Relaxed structures from a DFT study of O on N's site in a stack of orthorhombic Hf0.5Zr0.5O2 between TiN(111) electrodes with 5.6 more O per nm²

They can include metastable forms and reference structures, such as a clean host or a free molecule. Learned potentials proposed many of the starting structures, and made any amorphous part.

A periodic cell (Hf36N59O163Ti80Zr36), relaxed in r2SCAN:
374
Lattice="15.1531 0 0 0 10.5307 0 -0.4786 1.3889 25.1728" pbc="T T T"
Ti 1.731 2.495 0.028
Ti 7.704 2.515 0.017
Ti 10.656 2.493 0
Ti 4.679 2.56 0.021
Ti 9.191 5.084 0.032
Ti 6.182 5.204 0.001
Ti 12.291 5.218 0.016
Ti 1.707 7.775 0.042
Ti 4.658 7.833 0.014
Ti 7.744 7.809 0.001
Ti 10.738 7.812 0.033
Ti 9.187 10.33 0.035
Ti 3.181 10.368 0.048
Ti 3.212 5.124 0.071
N 12.256 3.447 1.005
N 1.677 0.771 1.13
N 4.692 0.787 1.123
N 7.705 0.771 1.131
N 10.722 0.769 1.099
N 13.783 0.832 1.056
N 0.19 3.437 1.075
N 6.201 3.43 1.115
N 1.657 6.029 1.116
N 7.702 6.04 1.123
N 10.758 6.013 1.077
N 4.699 6.068 1.141
N 13.799 6.073 1.111
N 0.142 8.703 1.071
N 6.209 8.691 1.108
N 12.272 8.714 1.091
N 3.198 3.397 1.167
N 9.199 3.369 1.164
N 9.239 8.63 1.173
N 3.184 8.661 1.171
Ti 12.332 6.92 2.243
Ti 9.226 1.649 2.308
Ti 0.134 1.659 2.278
Ti 3.171 1.66 2.309
Ti 6.2 1.665 2.312
Ti 12.288 1.69 2.254
Ti 1.67 4.293 2.291
Ti 4.708 4.289 2.328
Ti 7.696 4.269 2.33
Ti 10.733 4.275 2.281
Ti 13.796 4.305 2.259
Ti 0.135 6.94 2.301
Ti 3.197 6.939 2.328
Ti 6.2 6.935 2.313
Ti 9.187 6.884 2.264
Ti 7.723 9.541 2.325
Ti 1.673 9.567 2.293
Ti 4.695 9.552 2.318
Ti 10.744 9.614 2.252
Ti 13.78 9.592 2.265
N 1.656 2.547 3.537
N 10.753 2.539 3.532
N 13.786 2.56 3.509
N 0.141 5.185 3.527
N 12.265 5.192 3.513
N 1.652 7.811 3.537
O 10.762 7.802 3.54
N 13.777 7.824 3.519
N 0.141 10.453 3.527
N 12.268 10.452 3.511
N 4.695 2.529 3.569
N 7.716 2.52 3.574
N 3.178 5.176 3.558
N 6.204 5.158 3.573
N 9.235 5.162 3.554
N 4.699 7.8 3.574
N 7.73 7.786 3.572
N 3.181 10.441 3.557
N 6.204 10.42 3.566
N 9.23 10.415 3.559
Ti 1.65 0.804 4.789
Ti 4.699 0.777 4.816
Ti 7.701 0.761 4.815
Ti 10.747 0.787 4.78
Ti 13.782 0.804 4.758
Ti 0.139 3.437 4.77
Ti 3.174 3.42 4.798
Ti 6.214 3.385 4.839
Ti 9.232 3.417 4.795
Ti 12.285 3.434 4.755
Ti 4.698 6.04 4.815
Ti 7.711 6.024 4.818
Ti 10.748 5.994 4.824
Ti 1.649 6.064 4.79
Ti 13.78 6.057 4.779
Ti 6.21 8.646 4.83
Ti 0.141 8.698 4.769
Ti 3.169 8.685 4.797
Ti 12.342 8.735 4.807
Ti 9.177 8.712 4.851
N 12.272 1.696 5.945
N 1.651 4.317 5.95
N 12.265 6.965 5.936
N 10.758 9.585 5.922
N 6.195 1.613 6.037
N 9.249 1.646 5.981
N 0.146 1.674 5.975
N 3.174 1.691 5.955
N 7.728 4.243 6.042
N 4.675 4.275 5.995
N 10.752 4.316 5.95
N 13.773 4.316 5.967
N 0.149 6.943 5.978
N 6.197 6.879 6.035
N 9.258 6.917 5.969
N 3.174 6.955 5.959
N 4.677 9.543 5.993
N 7.719 9.512 6.046
N 1.652 9.588 5.955
N 13.789 9.591 5.97
Ti 1.696 2.578 7.047
Ti 10.778 2.603 7.03
Ti 3.143 5.217 7.048
Ti 12.229 5.215 7.037
Ti 10.78 7.87 7.028
Ti 3.149 10.488 7.05
Ti 12.218 10.474 7.029
Ti 7.729 2.444 7.109
Ti 4.658 2.544 7.096
Ti 13.784 2.574 7.054
Ti 6.192 5.101 7.105
Ti 0.15 5.182 7.062
Ti 9.249 5.191 7.094
Ti 7.737 7.695 7.117
Ti 1.698 7.843 7.05
Ti 4.661 7.813 7.095
Ti 13.78 7.826 7.06
Ti 0.14 10.442 7.058
Ti 6.205 10.356 7.107
Ti 9.273 10.436 7.089
O 1.625 0.85 8.334
O 10.759 0.866 8.267
O 3.166 3.49 8.291
O 12.3 3.489 8.329
O 1.628 6.114 8.34
O 10.753 6.152 8.281
O 3.17 8.757 8.292
O 12.308 8.77 8.307
O 4.562 0.634 8.535
O 7.551 0.632 8.535
O 13.971 0.81 8.526
O 6.356 3.241 8.528
O 9.363 3.262 8.527
O -0.029 3.437 8.527
O 4.557 5.898 8.529
O 7.554 5.886 8.515
O 13.968 6.071 8.528
O 6.363 8.518 8.538
O 9.366 8.527 8.517
O -0.035 8.703 8.539
Hf 0.469 1.778 9.783
Hf 13.459 4.416 9.778
Hf 0.465 7.04 9.79
Hf 13.463 9.675 9.772
Hf 5.872 1.557 9.891
Hf 8.036 4.188 9.871
Hf 5.855 6.819 9.888
Hf 8.018 9.459 9.853
Hf 10.614 1.951 9.997
Hf 3.298 4.585 10.02
Hf 10.582 7.198 10.024
Hf 3.308 9.85 10.02
O 12.079 5.79 10.613
O 12.089 11.08 10.623
O 1.839 3.181 10.652
O 9.248 5.743 10.718
O 1.84 8.446 10.653
O 9.308 11.066 10.749
O 4.6 3.135 10.779
O 4.611 8.411 10.787
O 12.016 8.526 10.821
O 1.912 0.636 10.87
O 7.215 2.592 10.942
O 12.019 3.257 10.855
O 6.65 5.193 10.896
O 1.901 5.898 10.874
O 7.218 7.832 10.938
O 6.705 10.488 10.95
O 14.51 3.187 11.136
O 14.504 8.445 11.149
O 14.575 11.075 11.134
O 14.563 5.822 11.156
O 9.434 8.635 11.192
O 4.445 0.669 11.261
O 9.481 3.297 11.255
O 4.428 5.942 11.259
Zr 13.044 1.911 12.142
Zr 3.073 2.116 12.091
Zr 10.857 4.694 12.087
Zr 3.074 7.384 12.097
Zr 10.854 10.013 12.055
Zr 0.894 4.554 12.177
Zr 13.039 7.202 12.157
Zr 0.902 9.822 12.17
O 10.661 6.811 12.266
Zr 8.44 1.685 12.41
Zr 5.468 4.332 12.419
Zr 8.457 7.016 12.414
Zr 5.455 9.618 12.445
O 1.65 3.064 13.442
O 11.824 3.197 13.402
O 12.4 5.637 13.374
O 7.079 5.767 13.413
O 2.124 5.851 13.439
O 1.646 8.336 13.448
O 6.894 8.394 13.437
O 11.902 8.537 13.416
O 12.295 10.98 13.415
O 2.108 11.11 13.447
O 6.87 3.123 13.459
O 7.024 11.024 13.459
O 4.315 2.663 13.696
O 4.331 7.936 13.697
O 9.605 10.536 13.663
O 9.66 5.202 13.766
O 14.195 2.438 13.882
O -0.193 5.06 13.934
O 14.199 7.697 13.882
O -0.239 10.354 13.886
O 9.214 2.571 14.075
O 4.71 5.241 14.09
O 9.205 7.866 14.123
O 4.681 10.513 14.113
Hf 10.908 1.599 14.611
Hf 10.933 6.869 14.564
Hf 0.715 1.564 14.708
Hf 5.819 1.636 14.741
Hf 3.025 4.24 14.658
Hf 8.1 4.246 14.72
Hf 13.253 4.182 14.666
Hf 0.72 6.828 14.705
Hf 5.847 6.89 14.721
Hf 3.011 9.501 14.674
Hf 8.094 9.534 14.729
Hf 13.248 9.488 14.687
O 12.192 5.603 15.849
O 11.854 2.959 15.901
O 11.844 8.229 15.897
O 12.189 10.859 15.921
O 1.747 2.951 15.961
O 6.785 3 16.006
O 2.097 5.587 15.973
O 7.133 5.63 15.966
O 1.751 8.212 15.971
O 6.793 8.27 15.991
O 2.079 10.85 15.985
O 7.126 10.904 15.987
O 9.831 6.352 16.336
O 9.814 1.069 16.364
O 4.12 3.705 16.4
O 4.116 8.974 16.409
O 14.246 8.953 16.437
O -0.303 1.034 16.451
O 4.776 1.125 16.515
O 9.144 3.735 16.466
O 14.226 3.683 16.454
O -0.287 6.308 16.452
O 4.787 6.393 16.487
O 9.138 9.029 16.485
Zr 13.194 1.929 17.215
Zr 8.193 1.952 17.248
Zr 10.829 4.597 17.156
Zr 8.221 7.211 17.243
Zr 13.204 7.213 17.181
Zr 10.815 9.851 17.219
Zr 3.109 1.96 17.288
Zr 0.725 4.568 17.262
Zr 5.747 4.593 17.268
Zr 3.123 7.217 17.275
Zr 0.72 9.837 17.297
Zr 5.748 9.853 17.266
O 12.189 5.859 18.412
O 11.823 3.223 18.459
O 7.131 5.909 18.524
O 11.847 8.487 18.463
O 12.181 11.13 18.523
O 7.138 11.161 18.535
O 1.755 3.268 18.575
O 6.807 3.279 18.579
O 2.078 5.891 18.564
O 1.772 8.531 18.585
O 6.792 8.537 18.582
O 2.066 11.171 18.583
O 14.251 2.535 18.931
O 9.776 5.203 18.865
O 14.25 7.844 18.925
O 4.147 2.594 19.021
O 9.194 2.552 18.979
O -0.32 5.197 18.972
O 4.708 5.21 18.986
O 9.207 7.833 18.962
O 4.159 7.855 19.009
O -0.314 10.453 19.026
O 4.717 10.476 18.995
O 9.788 10.455 18.957
Hf 13.155 4.271 19.696
Hf 10.888 6.903 19.72
Hf 0.695 1.674 19.822
Hf 5.812 1.673 19.776
Hf 10.841 1.662 19.77
Hf 3.086 4.301 19.844
Hf 8.206 4.309 19.793
Hf 0.69 6.927 19.772
Hf 5.814 6.933 19.779
Hf 8.167 9.547 19.801
Hf 13.161 9.524 19.759
Hf 3.127 9.552 19.845
O 12.158 5.594 20.922
O 11.84 2.974 21.035
O 11.814 8.249 21.023
O 7.093 5.579 21.074
O 7.102 10.854 21.081
O 12.193 10.925 21.13
O 1.699 2.979 21.168
O 6.762 2.983 21.182
O 2.06 5.624 21.162
O 6.795 8.216 21.198
O 1.679 8.25 21.182
O 2.115 10.872 21.171
O 14.208 3.632 21.338
O 9.695 6.242 21.282
O 9.225 3.619 21.437
O -0.359 6.343 21.406
O 4.718 6.284 21.41
O 14.16 8.965 21.419
O 9.727 11.519 21.394
O 4.743 11.559 21.423
O 4.118 3.645 21.543
O 4.127 8.877 21.549
O 9.209 8.882 21.467
O -0.313 11.545 21.52
Zr 8.192 1.926 22.239
Zr 10.814 9.811 22.225
Zr 3.144 1.925 22.265
Zr 13.269 2.057 22.34
Zr 10.842 4.671 22.291
Zr 3.125 7.107 22.314
Zr 8.213 7.098 22.278
Zr 0.599 9.798 22.267
Zr 0.452 4.697 22.364
Zr 5.686 4.681 22.396
Zr 5.682 9.923 22.402
Zr 13.263 7.257 22.517
O 11.697 6.267 23.301
O 14.052 5.472 23.613
O 11.835 3.183 23.728
O 7.026 5.818 23.75
O 11.853 8.78 23.71
O -0.296 3.007 23.816
O 9.57 5.287 23.8
O -0.266 8.383 23.809
O 7.174 10.997 23.776
O 5.718 3.181 23.901
O 1.452 5.691 23.906
O 4.225 5.7 23.861
O 5.715 8.462 23.923
O 1.22 10.899 23.928
O 4.22 10.946 23.86
O 13.317 11.148 23.879
O 8.649 2.839 23.995
O 2.73 2.963 23.979
O 8.719 8.176 23.975
O 2.712 8.266 23.968
O 10.216 10.88 23.957
Ti 13.39 3.984 25.084
Ti -0.364 6.616 25.111
Ti 13.301 9.214 25.104
Ti -0.299 11.881 25.146
Ti 11.777 11.857 25.149
Ti 5.715 11.845 25.162
